Relaxed point defects in Sr2TaAlO6 (Fm-3m)

Each is one defect in a periodic cell, named by the atoms that it adds and removes. Nearby atoms may have rearranged, and its site needn't be the most stable one. Unless it was free, the lattice is the bulk crystal's, which may come from another functional.

N in place of one O atom (Al6NO35Sr12Ta6, charge +1, atomic moments summing to 1.5 μB), loosely relaxed in r2SCAN:
60
Lattice="7.7872 3.8936 -3.8936 3.8936 -7.7872 -3.8936 -3.8936 -3.8936 -7.7872" pbc="T T T"
Sr 5.816 -5.818 -13.6
O 1.915 -7.788 -11.676
Ta 3.889 -7.787 -11.683
O 5.879 -7.801 -11.708
O 7.784 -5.878 -11.685
O 3.897 -5.806 -11.681
Al 3.895 -3.895 -11.678
O 5.802 -3.891 -11.685
Ta 7.774 -3.895 -11.676
O 3.922 -1.965 -11.681
O 0.004 -7.788 -9.769
O 3.899 -3.889 -9.77
Sr 1.948 -9.678 -9.683
O 3.901 -7.793 -9.698
Sr 5.835 -5.853 -9.741
Sr 1.957 -5.849 -9.744
O -0.006 -3.899 -9.689
O 7.776 -3.898 -9.698
Sr 1.929 -1.969 -9.714
Sr 5.837 -2 -9.683
O 3.925 -0.006 -9.718
O 1.986 -7.789 -7.769
Al 3.904 -7.786 -7.788
O 3.898 -5.879 -7.783
O -0.001 -5.799 -7.786
O 7.779 -5.805 -7.787
N -1.85 -3.896 -7.789
Al 0.094 -3.896 -7.787
O 1.931 -3.894 -7.786
Ta 3.902 -3.896 -7.787
O 5.876 -3.898 -7.788
Al 7.763 -3.896 -7.787
O 9.652 -3.892 -7.788
Ta 11.571 -3.894 -7.789
O -0.009 -1.993 -7.788
O 7.773 -1.985 -7.789
O 3.903 -1.913 -7.79
Al 3.895 -0.005 -7.788
O 5.802 0.005 -7.789
Ta 7.774 -0.007 -7.788
O 3.922 -7.787 -5.858
Sr 1.932 -5.821 -5.862
Sr 5.844 -5.793 -5.89
O -0.004 -3.893 -5.884
O 7.776 -3.892 -5.878
O 3.894 0.001 -5.877
Sr 5.816 1.917 -5.865
O 3.901 -3.903 -5.804
Sr 1.957 -1.939 -5.835
Sr 5.835 -1.942 -5.83
O 7.787 -0.001 -5.805
O 3.925 -5.825 -3.893
O 1.986 -3.917 -3.896
Al 3.904 -3.896 -3.897
O 3.898 -1.985 -3.894
O 0.007 -1.913 -3.891
O 1.915 -0.004 -3.892
Ta 3.889 0 -3.896
O 5.879 0.022 -3.884
Sr 1.948 -2 -2.005

N in place of one O atom (Al6NO35Sr12Ta6, atomic moments summing to 0.7 μB), loosely relaxed in r2SCAN:
60
Lattice="7.7872 3.8936 -3.8936 3.8936 -7.7872 -3.8936 -3.8936 -3.8936 -7.7872" pbc="T T T"
Sr 5.826 -5.86 -13.63
O 1.905 -7.782 -11.665
Ta 3.88 -7.791 -11.674
O 5.859 -7.804 -11.661
O 7.772 -5.879 -11.684
O 3.892 -5.808 -11.671
Al 3.898 -3.898 -11.685
O 5.795 -3.898 -11.684
Ta 7.768 -3.898 -11.685
O 3.934 -1.974 -11.692
O -0.013 -7.787 -9.773
O 3.887 -3.886 -9.774
Sr 1.947 -9.723 -9.691
O 3.892 -7.799 -9.69
Sr 1.941 -5.842 -9.731
Sr 5.837 -5.849 -9.733
O 0.061 -3.902 -9.716
O 7.771 -3.895 -9.705
Sr 1.945 -1.94 -9.732
Sr 5.833 -1.95 -9.704
O 3.824 -0.007 -9.685
O 1.964 -7.793 -7.811
Al 3.881 -7.79 -7.784
O 3.887 -5.88 -7.802
O -0.015 -5.802 -7.787
O 7.772 -5.809 -7.789
N -1.9 -3.901 -7.792
Al 0.039 -3.898 -7.788
O 1.922 -3.891 -7.783
Ta 3.894 -3.897 -7.788
O 5.869 -3.903 -7.792
Al 7.772 -3.898 -7.788
O 9.65 -3.893 -7.784
Ta 11.646 -3.896 -7.787
O -0.028 -1.993 -7.791
O 7.76 -1.986 -7.785
O 3.9 -1.914 -7.774
Al 3.88 -0.004 -7.789
O 5.802 0.009 -7.811
Ta 7.791 -0.009 -7.787
O 3.819 -7.783 -5.889
Sr 5.835 -5.845 -5.872
O 0.051 -3.895 -5.862
O 7.767 -3.898 -5.868
O 3.891 0.001 -5.882
Sr 1.941 -5.855 -5.843
O 3.898 -3.911 -5.803
Sr 1.942 -1.95 -5.839
Sr 5.84 -1.949 -5.842
O 7.788 -0.005 -5.805
Sr 5.83 1.956 -5.845
O 3.942 -5.819 -3.882
O 1.994 -3.926 -3.883
Al 3.9 -3.898 -3.892
O 3.892 -1.987 -3.91
O 0.007 -1.916 -3.885
O 1.911 -0.005 -3.867
Ta 3.902 0 -3.899
O 5.888 0.019 -3.92
Sr 1.949 -1.966 -1.993

N in place of one O atom (Al13NO77Sr26Ta13, charge -1), loosely relaxed in r2SCAN:
130
Lattice="11.6808 0 -3.8936 3.8936 -11.6808 0 0 3.8936 -11.6808" pbc="T T T"
O 11.659 -7.787 -13.653
Sr 13.651 -5.887 -13.67
O 11.684 -0.005 -13.659
Sr 9.759 1.993 -13.67
Sr 9.747 -5.84 -13.626
O 11.683 -3.887 -13.588
Sr 9.737 -1.94 -13.626
O 7.791 -0.004 -13.59
Ta 4.009 -7.788 -11.679
N 5.883 -7.789 -11.681
Al 7.797 -7.789 -11.678
O 9.709 -7.788 -11.668
Ta 11.683 -7.787 -11.676
O 13.66 -7.789 -11.65
O 7.851 -5.862 -11.681
O 3.841 -5.78 -11.678
O 11.681 -5.802 -11.675
Al 3.893 -3.903 -11.68
O 5.815 -3.905 -11.68
Ta 7.8 -3.896 -11.679
O 9.783 -3.873 -11.68
Al 11.689 -3.892 -11.68
O 13.594 -3.891 -11.678
O 3.902 -1.991 -11.682
O 11.692 -1.98 -11.677
O 7.798 -1.911 -11.68
O 1.919 0.008 -11.68
Ta 3.904 -0.004 -11.681
O 5.886 -0.025 -11.686
Al 7.794 -0.002 -11.683
O 9.703 -0.002 -11.672
Ta 11.685 0.005 -11.681
O 7.785 1.907 -11.68
O 3.956 1.964 -11.678
O 11.689 1.981 -11.666
O 7.848 -7.786 -9.751
Sr 5.843 -5.859 -9.75
O 3.901 -3.887 -9.767
O 11.686 -3.894 -9.769
O 7.781 0.001 -9.777
Sr 1.947 1.964 -9.751
O 3.84 -7.789 -9.672
O 11.67 -7.788 -9.688
Sr 9.742 -5.841 -9.729
Sr 13.629 -5.842 -9.736
O 7.792 -3.891 -9.694
Sr 1.951 -1.949 -9.732
Sr 5.846 -1.95 -9.736
Sr 9.74 -1.946 -9.73
O 3.895 -0.009 -9.697
O 11.696 -0.004 -9.693
Sr 5.847 1.946 -9.733
Sr 9.733 1.947 -9.734
O 11.682 -9.697 -7.785
Al 3.893 -7.788 -7.793
O 5.813 -7.787 -7.798
Ta 7.797 -7.788 -7.785
O 9.78 -7.788 -7.755
Al 11.687 -7.789 -7.779
O 13.594 -7.788 -7.793
O 3.9 -5.875 -7.78
O 11.686 -5.876 -7.786
O 7.791 -5.803 -7.779
Ta 3.893 -3.898 -7.791
O 5.88 -3.89 -7.782
Al 7.792 -3.892 -7.783
O 9.701 -3.895 -7.787
Ta 11.682 -3.89 -7.782
O 7.786 -1.983 -7.791
O 3.897 -1.912 -7.784
O 11.689 -1.913 -7.793
O 1.989 -0.001 -7.785
Al 3.897 -0.002 -7.788
O 5.804 -0.001 -7.797
Ta 7.79 0 -7.792
O 9.766 -0.002 -7.819
Al 11.683 -0.001 -7.779
O 3.898 1.909 -7.786
O 3.906 -7.785 -5.878
O 11.691 -7.78 -5.872
O 7.786 -3.895 -5.876
O 3.898 0 -5.879
O 11.627 0.001 -5.901
Sr 13.653 -9.78 -5.794
Sr 5.848 -9.735 -5.838
Sr 9.743 -9.733 -5.84
O 7.784 -7.79 -5.799
Sr 5.841 -5.844 -5.839
Sr 9.736 -5.835 -5.837
Sr 13.63 -5.844 -5.839
O 3.895 -3.895 -5.804
O 11.686 -3.901 -5.805
Sr 1.953 -1.946 -5.84
Sr 5.847 -1.948 -5.842
Sr 9.758 -1.901 -5.795
O 7.777 -0.001 -5.819
O 3.898 -9.77 -3.905
O 11.66 -9.756 -3.895
O 7.798 -9.696 -3.893
Ta 3.894 -7.793 -3.891
O 5.879 -7.79 -3.893
Al 7.788 -7.787 -3.892
O 9.697 -7.769 -3.894
Ta 11.684 -7.78 -3.89
O 13.658 -7.761 -3.889
O 7.774 -5.881 -3.894
O 3.892 -5.808 -3.896
O 11.681 -5.794 -3.89
O 1.987 -3.898 -3.897
Al 3.895 -3.897 -3.894
O 5.8 -3.905 -3.892
Ta 7.786 -3.897 -3.892
O 9.761 -3.918 -3.894
Al 11.678 -3.884 -3.892
O 3.9 -1.986 -3.898
O 11.627 -2.007 -3.894
O 7.767 -1.922 -3.892
O 1.924 0.001 -3.88
Ta 3.911 -0.001 -3.892
O 5.892 0 -3.919
Al 7.807 0.001 -3.896
O 9.65 0.001 -3.893
O 7.792 -7.784 -1.984
O 3.893 -3.901 -1.985
Sr 5.842 -9.753 -1.928
O 3.898 -7.782 -1.913
Sr 5.845 -5.846 -1.947
Sr 1.949 -1.93 -1.928
Sr 5.85 -1.948 -1.946
O 3.962 -0.002 -1.925
